Relaxed structures: P4/mmm TiAl(110) on F-43m TiNiSn(110)

3 cells of TiAl(110) on 2 of TiNiSn(110), with [001] along [1-10]; the film is strained by +2.6% and −1.0% in the plane and −0.7% along its normal. The learned potential PET-MAD placed the film on the substrate, for up to three pairs of terminations. DFT then relaxed up to 6 Å on each side of the interface, with the rest of the substrate held and the rest of the film rigid, and the same atoms of each slab alone.

The interface (18 Al, 22 Ni, 22 Sn and 40 Ti atoms), relaxed in r2SCAN+rVV10:
102
Lattice="4.1671 0 0 0 11.7863 0 0 0 46.08" pbc="T T F"
Sn 0.001 2.871 6.517
Sn 0.001 8.764 6.517
Ni 2.085 4.353 6.792
Ti 0.001 5.792 6.804
Ni 2.085 10.246 6.792
Ti 0.001 11.685 6.804
Ni 0 1.463 8.74
Ti 2.086 2.945 8.709
Ni 0 7.356 8.74
Ti 2.086 8.838 8.709
Sn 2.084 0.012 8.779
Sn 2.084 5.905 8.779
Ti 0.001 0.003 10.838
Sn 0 2.948 10.816
Ni 2.084 4.418 10.835
Ti 0.001 5.896 10.838
Sn 0 8.841 10.816
Ni 2.084 10.311 10.835
Sn 2.084 0 12.901
Ni 0 1.473 12.901
Ti 2.084 2.947 12.901
Sn 2.084 5.893 12.901
Ni 0 7.366 12.901
Ti 2.084 8.84 12.901
Ti 0 0 14.984
Sn 0 2.947 14.984
Ni 2.084 4.42 14.984
Ti 0 5.893 14.984
Sn 0 8.84 14.984
Ni 2.084 10.313 14.984
Sn 2.084 0 17.068
Ni 0 1.473 17.068
Ti 2.084 2.947 17.068
Sn 2.084 5.893 17.068
Ni 0 7.366 17.068
Ti 2.084 8.84 17.068
Ti 0 0 19.151
Sn 0 2.947 19.151
Ni 2.084 4.42 19.151
Ti 0 5.893 19.151
Sn 0 8.84 19.151
Ni 2.084 10.313 19.151
Sn 2.084 0 21.235
Ni 0 1.473 21.235
Ti 2.084 2.947 21.235
Sn 2.084 5.893 21.235
Ni 0 7.366 21.235
Ti 2.084 8.84 21.235
Sn 0 2.934 23.33
Ni 2.084 4.394 23.279
Ti 0 5.888 23.267
Sn 0 8.884 23.281
Ti 0 0.02 23.369
Ni 2.084 10.353 23.36
Sn 2.084 5.941 25.262
Ni 0 7.385 25.288
Ti 2.084 2.994 25.424
Ti 2.084 8.847 25.382
Ni 0.001 1.488 25.455
Sn 2.084 11.784 25.508
Ti 0 5.845 27.265
Ni 2.084 4.552 27.352
Sn 0.001 8.719 27.428
Sn 0.001 3.005 27.524
Ti 0.001 11.749 27.57
Ni 2.084 10.311 27.714
Ti 2.088 7.814 29.52
Ti 2.087 3.897 29.683
Al 0.005 9.952 29.842
Ti 2.088 0.01 29.853
Al 0.004 5.853 29.942
Al 0.004 1.871 29.962
Al 0.004 7.861 31.685
Al 0.004 3.928 31.761
Ti 2.088 5.92 31.795
Ti 2.088 9.777 31.776
Al 0.004 11.762 31.845
Ti 2.088 1.971 31.857
Al 0.004 5.905 33.729
Al 0.004 9.797 33.741
Al 0.004 1.962 33.771
Ti 2.088 3.942 33.79
Ti 2.088 7.852 33.776
Ti 2.088 11.761 33.796
Ti 2.089 1.96 35.723
Al 0.003 3.925 35.727
Ti 2.089 5.889 35.723
Al 0.003 7.854 35.727
Ti 2.089 9.818 35.723
Al 0.003 11.783 35.727
Al 0.003 1.961 37.706
Ti 2.086 3.925 37.675
Al 0.003 5.889 37.706
Ti 2.086 7.854 37.675
Al 0.003 9.818 37.706
Ti 2.086 11.782 37.675
Ti 2.084 1.958 39.623
Al 0 3.925 39.63
Ti 2.084 5.886 39.623
Al 0 7.853 39.63
Ti 2.084 9.815 39.623
Al 0 11.782 39.63

The strained slab of P4/mmm TiAl(110) alone (18 Al and 18 Ti atoms), relaxed in r2SCAN+rVV10:
36
Lattice="4.1671 0 0 0 11.7863 0 0 0 23.04" pbc="T T F"
Al 0.008 1.987 6.638
Al 0.008 5.917 6.638
Al 0.008 9.845 6.638
Ti 2.091 0.022 6.65
Ti 2.091 3.952 6.65
Ti 2.091 7.881 6.65
Al 0.008 0.023 8.533
Al 0.008 3.952 8.533
Al 0.008 7.88 8.533
Ti 2.092 1.988 8.594
Ti 2.092 5.916 8.595
Ti 2.092 9.845 8.595
Al 0.008 1.987 10.536
Al 0.008 5.916 10.536
Al 0.008 9.845 10.536
Ti 2.092 0.023 10.553
Ti 2.092 3.952 10.553
Ti 2.092 7.88 10.553
Al 0.008 0.023 12.491
Ti 2.093 1.987 12.487
Al 0.008 3.952 12.491
Ti 2.093 5.916 12.487
Al 0.008 7.881 12.491
Ti 2.093 9.844 12.487
Ti 2.09 0.023 14.44
Ti 2.09 3.951 14.44
Ti 2.09 7.88 14.44
Al 0.008 1.987 14.47
Al 0.008 5.916 14.47
Al 0.008 9.845 14.47
Al 0.004 0.023 16.394
Ti 2.088 1.985 16.387
Al 0.004 3.951 16.394
Ti 2.088 5.913 16.387
Al 0.004 7.88 16.394
Ti 2.088 9.842 16.387
